Relaxed surfaces of Sr2SF2 (P-3m1)

Miller indices refer to the conventional cell with roughly a = 4.1 Å, c = 13.7 Å. A slab's termination, or an adsorbate's site, needn't be the most stable one. Unless it was free, the lattice is the bulk crystal's, which may come from another functional.

A (10-12) slab (16 F, 8 S and 16 Sr atoms), relaxed in r2SCAN+rVV10:
40
Lattice="4.1506 0 0 0 15.4503 0 0 0 27.2429" pbc="T T F"
F 0 3.866 7.893
F 2.075 7.303 8.342
Sr 2.075 2.611 8.43
S 0 0.466 8.515
Sr 2.075 13.803 8.787
Sr 0 6.057 8.985
S 0 11.655 8.985
Sr 2.075 9.531 9.391
F 2.075 4.78 9.644
F 0 8.265 10.101
F 2.075 2.205 10.87
F 0 5.677 11.425
Sr 0 0.893 11.48
S 2.075 14.216 11.707
Sr 0 12.094 11.966
Sr 2.075 4.388 12.083
S 2.075 9.987 12.309
Sr 0 7.875 12.587
F 0 3.099 12.692
F 2.075 6.576 13.251
F 0 0.512 13.992
F 2.075 3.988 14.551
Sr 2.075 14.662 14.656
S 0 12.55 14.934
Sr 0 2.699 15.16
Sr 2.075 10.444 15.277
S 0 8.322 15.536
F 2.075 1.41 15.818
Sr 2.075 6.194 15.763
F 0 4.882 16.373
F 2.075 14.272 17.142
F 0 2.308 17.599
Sr 0 13.007 17.852
Sr 2.075 1.03 18.258
S 2.075 10.882 18.258
Sr 0 8.735 18.456
S 2.075 6.621 18.728
Sr 0 4.476 18.813
F 0 15.235 18.901
F 2.075 3.221 19.35

A (0001) slab (4 F, 2 S and 4 Sr atoms), relaxed in r2SCAN+rVV10 with the first 3 atoms held:
10
Lattice="4.1506 0 0 -2.0753 3.5945 0 0 0 27.4153" pbc="T T F"
Sr 2.075 1.198 11.809
S 0 2.396 13.578
Sr 0 0 15.347
F 0 2.396 7.758
Sr 0 0 8.52
F 2.075 1.198 9.341
F 0 0 10.964
S 2.075 1.198 17.114
Sr 0 2.396 18.89
F 0 0 19.699

A (10-13) slab (16 F, 8 S and 16 Sr atoms), relaxed in r2SCAN+rVV10 with the first 16 atoms held:
40
Lattice="4.1506 0 0 2.0753 17.4159 0 0 0 26.0277" pbc="T T F"
Sr 4.151 0.918 10.963
F 4.151 16.957 11.403
Sr 2.075 4.252 12.066
S 4.151 6.383 12.22
F 4.151 14.169 12.257
Sr 2.075 8.513 12.374
F 4.151 2.857 12.492
S 4.151 10.644 12.528
Sr 2.075 12.775 12.683
F 4.151 0.069 13.345
Sr 4.151 16.108 13.785
F 2.075 14.731 14.226
Sr 4.151 2.026 14.888
S 2.075 4.157 15.043
F 2.075 11.944 15.079
Sr 4.151 6.288 15.197
F 4.151 4.578 7.807
Sr 2.075 3.217 8.327
F 4.151 1.944 8.645
Sr 4.151 6.548 9.285
S 2.075 8.65 9.332
Sr 4.151 10.788 9.576
F 2.075 16.264 9.611
F 2.075 5.128 9.738
S 2.075 12.864 9.664
Sr 4.151 14.995 9.916
F 2.075 2.319 10.567
F 2.075 0.646 15.317
S 2.075 8.419 15.327
Sr 4.151 10.611 15.599
F 4.151 15.329 16.11
Sr 2.075 13.947 16.548
F 4.151 12.666 16.948
Sr 4.151 17.22 17.659
S 4.151 1.91 17.912
F 4.151 9.549 17.914
Sr 2.075 3.99 17.996
F 2.075 15.9 18.014
S 4.151 6.112 18.228
Sr 2.075 8.224 18.163

A (10-12) slab (24 F, 12 S and 24 Sr atoms), relaxed in r2SCAN+rVV10 with the first 20 atoms held:
60
Lattice="4.1506 0 0 0 15.4503 0 0 0 33.6064" pbc="T T F"
F 0 0.522 14.063
F 2.075 3.981 14.528
Sr 2.075 14.679 14.737
S 0 12.555 14.974
Sr 0 2.707 15.212
Sr 2.075 10.433 15.212
S 0 8.31 15.45
Sr 2.075 6.187 15.688
F 2.075 1.434 15.897
F 0 4.893 16.361
F 2.075 14.3 17.245
F 0 2.308 17.71
Sr 0 13.006 17.919
S 2.075 10.883 18.156
Sr 2.075 1.035 18.394
Sr 0 8.76 18.394
S 2.075 6.637 18.632
Sr 0 4.514 18.869
F 0 15.212 19.078
F 2.075 3.22 19.543
F 0 3.858 7.882
F 2.075 7.304 8.32
Sr 2.075 2.606 8.437
S 0 0.47 8.548
Sr 2.075 13.818 8.821
Sr 0 6.055 8.96
S 0 11.676 8.994
Sr 2.075 9.547 9.359
F 2.075 4.779 9.626
F 0 8.271 10.058
F 2.075 2.202 10.881
F 0 5.663 11.396
Sr 0 0.898 11.523
S 2.075 14.231 11.759
Sr 0 12.113 11.984
Sr 2.075 4.378 12.068
S 2.075 9.997 12.269
Sr 0 7.875 12.529
F 0 3.097 12.719
F 2.075 6.574 13.196
F 0 12.618 20.41
F 2.075 0.646 20.887
Sr 2.075 11.317 21.077
S 0 9.196 21.337
Sr 0 14.815 21.538
Sr 2.075 7.08 21.623
S 0 4.961 21.848
Sr 2.075 2.845 22.083
F 2.075 13.53 22.21
F 0 1.54 22.725
F 2.075 10.922 23.548
F 0 14.413 23.98
Sr 0 9.645 24.247
S 2.075 7.516 24.613
Sr 2.075 13.138 24.646
Sr 0 5.374 24.785
S 2.075 3.272 25.059
Sr 0 1.136 25.169
F 0 11.889 25.286
F 2.075 15.335 25.724
